Relaxed surfaces of ZnMgAl4S8 (F-43m)

Miller indices refer to the conventional cell with roughly a = 10.1 Å. A slab's termination, or an adsorbate's site, needn't be the most stable one. Unless it was free, the lattice is the bulk crystal's, which may come from another functional.

A (100) slab (24 Al, 6 Mg, 48 S and 6 Zn atoms), relaxed in r2SCAN with the first 30 atoms held:
84
Lattice="7.1418 0 0 0 14.2836 0 0 0 29.47" pbc="T T F"
Zn 3.571 3.571 12.21
Zn 3.571 10.713 12.21
S 0 1.62 13.356
S 0 5.522 13.356
S 0 8.762 13.356
S 0 12.663 13.356
Al 1.778 0 13.467
Al 5.364 0 13.467
Al 1.778 7.142 13.467
Al 5.364 7.142 13.467
S 3.571 1.648 13.57
S 3.571 5.494 13.57
S 3.571 8.79 13.57
S 3.571 12.635 13.57
Mg 0 3.571 14.735
Mg 0 10.713 14.735
S 1.923 0 15.9
S 5.219 0 15.9
S 1.923 7.142 15.9
S 5.219 7.142 15.9
Al 3.571 1.793 16.003
Al 3.571 5.349 16.003
Al 3.571 8.935 16.003
Al 3.571 12.491 16.003
S 1.951 3.571 16.114
S 5.191 3.571 16.114
S 1.951 10.713 16.114
S 5.191 10.713 16.114
Zn 0 0 17.26
Zn 0 7.142 17.26
S 3.571 5.194 8.093
S 3.571 9.091 8.088
Zn 0 0.001 8.213
S 3.571 2.072 8.171
S 3.571 12.213 8.17
S 0 2.115 8.401
S 0 12.169 8.398
S 0 5.134 8.526
S 0 9.152 8.52
Al 1.937 3.694 8.674
Al 5.205 3.694 8.674
Al 1.937 10.591 8.67
Al 5.204 10.591 8.67
Mg 3.571 0.001 9.449
Mg 3.571 7.144 9.486
Al 0 5.42 10.892
Al 0 8.864 10.883
Al 0 1.8 10.973
S 1.641 3.568 10.967
S 5.501 3.568 10.967
S 1.66 7.145 11.035
S 5.482 7.145 11.035
S 1.641 10.715 10.964
S 5.501 10.715 10.964
Al 0 12.482 10.967
S 1.62 14.281 10.967
S 5.522 14.281 10.967
S 3.571 1.919 18.41
S 3.571 5.217 18.412
S 0 1.924 18.487
S 0 5.215 18.486
S 0 9.079 18.536
S 3.571 9.078 18.529
Al 1.804 10.713 18.502
Al 5.337 10.713 18.502
S 0 12.349 18.536
S 3.571 12.353 18.525
Al 1.825 3.57 18.585
Al 5.316 3.57 18.585
Mg 3.571 0.12 20.024
Mg 3.571 7.022 20.02
Al 0 1.842 20.804
Al 0 5.298 20.802
Al 0 8.568 20.791
Al 0 12.856 20.793
S 1.629 3.569 20.949
S 5.512 3.569 20.949
S 1.449 10.714 21.044
S 5.693 10.714 21.044
Zn 3.571 10.713 21.226
S 1.567 0.076 21.36
S 5.575 0.076 21.36
S 1.567 7.064 21.358
S 5.574 7.064 21.358

A (310) slab (28 Al, 7 Mg, 56 S and 7 Zn atoms), relaxed in r2SCAN:
98
Lattice="10.1 0 0 0 15.9695 0 0 0 25.6214" pbc="T T F"
S 5.878 1.606 6.965
S 1.569 1.872 7.029
S 9.385 11.939 7.462
Al 3.841 2.031 7.637
S 3.555 4.243 7.879
S 9.033 4.102 8.072
S 3.483 12.054 8.108
Al 1.286 3.905 8.259
Zn 0.458 0.461 8.365
Al 1.179 12.247 8.396
S 6.136 14.43 8.617
S 6.542 6.633 8.709
S 1.086 6.332 8.836
Al 6.277 0.775 9.023
S 1.486 14.449 9.003
Al 8.816 6.251 9.103
Mg 7.802 12.68 9.146
Al 3.941 14.186 9.101
Mg 1.486 8.641 9.429
S 3.923 0.638 9.501
Zn 5.106 4.919 9.507
S 8.857 8.654 9.493
S 8.696 0.846 9.605
S 3.915 8.786 9.658
Al 6.484 8.646 9.84
Al 8.755 3.178 10.231
S 6.363 3.056 10.335
S 6.289 10.962 10.265
Al 3.885 11.082 10.277
S 1.346 11.092 10.42
S 1.149 3.286 10.469
Al 1.294 5.594 11.138
S 9.005 5.392 11.212
S 3.663 13.397 11.237
Mg 2.635 1.576 11.287
S 3.689 5.655 11.338
S 8.951 13.615 11.278
Al 1.239 13.684 11.297
Zn 9.826 9.558 11.398
S 6.407 0.11 11.927
S 1.355 7.871 12.018
Al 3.81 7.98 11.963
Al 8.742 15.894 12.002
S 6.203 8.154 12.061
S 1.096 15.883 12.113
S 8.662 2.28 12.556
S 3.953 10.292 12.584
Al 6.287 2.344 12.684
Mg 7.579 6.388 12.811
Zn 5.16 14.373 12.811
Al 6.287 10.431 12.937
S 3.953 2.484 13.037
S 8.662 10.496 13.065
S 1.096 12.862 13.508
S 6.203 4.621 13.56
S 1.355 4.905 13.603
Al 8.742 12.851 13.619
Al 3.81 4.796 13.658
S 6.407 12.665 13.694
Zn 9.826 3.218 14.223
S 3.689 7.121 14.283
Mg 2.635 11.2 14.334
Al 1.239 15.061 14.324
S 8.951 15.13 14.344
S 9.005 7.384 14.409
S 3.663 15.348 14.384
Al 1.294 7.182 14.484
S 1.346 1.684 15.202
S 1.149 9.49 15.152
Al 3.885 1.693 15.344
S 6.363 9.72 15.287
S 6.289 1.814 15.356
Al 8.755 9.598 15.391
Al 6.484 4.129 15.782
S 3.915 3.989 15.963
S 8.696 11.93 16.017
S 8.857 4.122 16.129
Zn 5.106 7.857 16.115
S 3.923 12.137 16.121
Mg 1.486 4.135 16.192
Mg 7.802 0.096 16.475
Al 8.816 6.525 16.519
Al 3.941 14.56 16.52
Al 6.277 12.001 16.598
S 1.486 14.296 16.618
S 1.086 6.444 16.785
S 6.542 6.143 16.912
S 6.136 14.315 17.004
Al 1.179 0.529 17.225
Zn 0.458 12.315 17.256
Al 1.286 8.871 17.363
S 3.483 0.722 17.513
S 9.033 8.673 17.55
S 3.555 8.532 17.742
Al 3.841 10.745 17.984
S 9.385 0.837 18.16
S 1.569 10.904 18.592
S 5.878 11.17 18.657

A (100) slab (12 Al, 3 Mg, 24 S and 3 Zn atoms), relaxed in r2SCAN with the first 14 atoms held:
42
Lattice="7.1418 0 0 0 7.1418 0 0 0 28.3243" pbc="T T F"
Zn 3.571 3.571 12.21
S 1.62 0 13.356
S 5.522 0 13.356
Al 0 1.778 13.467
Al 0 5.364 13.467
S 1.648 3.571 13.57
S 5.494 3.571 13.57
Mg 3.571 0 14.735
S 0 1.923 15.9
S 0 5.219 15.9
Al 1.793 3.571 16.003
Al 5.349 3.571 16.003
S 3.571 1.951 16.114
S 3.571 5.191 16.114
S 1.999 3.571 8.053
S 5.143 3.571 8.053
S 2.127 0 8.227
S 5.015 0 8.227
Zn 0 0 8.63
Al 3.571 1.952 8.568
Al 3.571 5.19 8.568
Mg 0 3.571 9.399
S 0 1.592 10.85
S 0 5.55 10.85
S 3.571 1.642 10.874
S 3.571 5.5 10.874
Al 1.822 0 11.049
Al 5.32 0 11.049
Zn 0 0 17.301
S 1.907 3.571 18.41
S 5.234 3.571 18.41
S 1.945 0 18.464
S 5.197 0 18.464
Al 3.571 1.833 18.655
Al 3.571 5.308 18.655
Mg 0 3.571 20.053
Al 1.685 0 20.796
Al 5.457 0 20.796
S 3.571 1.574 20.961
S 3.571 5.568 20.961
S 0 1.536 21.297
S 0 5.606 21.297

A (311) slab (16 Al, 4 Mg, 32 S and 4 Zn atoms), relaxed in r2SCAN with the first 22 atoms held:
56
Lattice="7.1418 0 0 -3.5709 11.8433 0 0 0 26.5011" pbc="T T F"
S 1.62 1.665 11.534
S 5.522 1.665 11.534
S 3.571 7.702 11.611
S 0 7.636 11.816
Zn 3.571 5.383 12.021
Al 0 3.226 12.394
Al -1.778 9.149 12.406
Al 1.778 9.149 12.406
Mg 3.571 1.077 12.782
S 3.571 10.684 13.016
S 0 10.567 13.198
S 1.648 4.804 13.251
S 5.494 4.804 13.251
Al 0 6.469 13.923
S -1.62 8.125 14.58
S 1.62 8.125 14.58
S 0 2.319 14.656
S 3.571 2.253 14.861
Zn 0 0 15.066
Al 0 9.686 15.439
Al 1.793 3.766 15.451
Al 5.349 3.766 15.451
S 5.114 4.047 7.102
Al 4.089 5.611 8.226
S 2.278 7.092 8.207
S -1.681 7.397 8.432
S 3.501 1.37 8.461
S -0.013 1.227 8.604
Al 5.379 2.796 8.995
Al 3.695 8.424 9.42
Al 1.744 2.55 9.453
Mg 0.29 6.532 9.541
Zn -0.027 11.226 9.451
S 3.562 4.231 10.03
S 0.056 4.155 10.109
S 1.911 10.173 10.152
S -1.99 10.258 10.207
Al 7.055 0.106 10.692
Mg 3.589 7.76 15.959
S 0.027 5.29 16.115
S 3.56 5.266 16.175
S -1.648 11.274 16.231
S 1.654 11.349 16.265
Al 3.536 1.033 17.028
S 1.799 2.598 17.598
S 5.023 2.896 17.837
S 0.129 8.728 17.767
Zn 0.801 6.539 17.953
Al 3.159 4.323 18.194
S 3.635 8.786 18.153
Al 1.843 10.326 18.339
Al -1.939 10.458 18.372
Mg -0.169 1.895 18.762
S -0.058 11.657 19.116
S 2.083 5.62 19.557
S 3.481 11.551 19.555

A (110) slab (12 Al, 3 Mg, 24 S and 3 Zn atoms), relaxed in r2SCAN:
42
Lattice="7.1418 0 0 0 10.1 0 0 0 25.363" pbc="T T F"
S 0 5.853 6.851
S 0 1.58 7.481
Al 0 3.92 7.739
Mg 0 7.459 8.683
S 1.882 9.03 9.003
S 5.26 9.03 9.003
S 1.719 3.624 9.248
S 5.423 3.624 9.248
Al 1.532 1.137 9.271
Al 5.61 1.137 9.271
Zn 3.571 4.819 9.64
S 3.571 1.186 10.57
Al 3.571 8.901 10.635
S 0 1.427 10.973
Al 0 3.886 11.002
S 0 6.269 10.995
S 3.571 6.517 11.047
Mg 3.571 2.417 12.682
S 1.68 3.985 12.682
S 5.461 3.985 12.682
Al 1.732 6.45 12.682
Al 5.41 6.45 12.682
S 1.997 8.803 12.682
S 5.145 8.803 12.682
Zn 0 9.877 12.682
S 3.571 6.517 14.316
S 0 1.427 14.39
Al 0 3.886 14.361
S 0 6.269 14.368
Al 3.571 8.901 14.728
S 3.571 1.186 14.793
Zn 3.571 4.819 15.723
Al 1.532 1.137 16.092
Al 5.61 1.137 16.092
S 1.719 3.624 16.115
S 5.423 3.624 16.115
S 1.882 9.03 16.36
S 5.26 9.03 16.36
Mg 0 7.459 16.68
Al 0 3.92 17.624
S 0 1.58 17.882
S 0 5.853 18.512
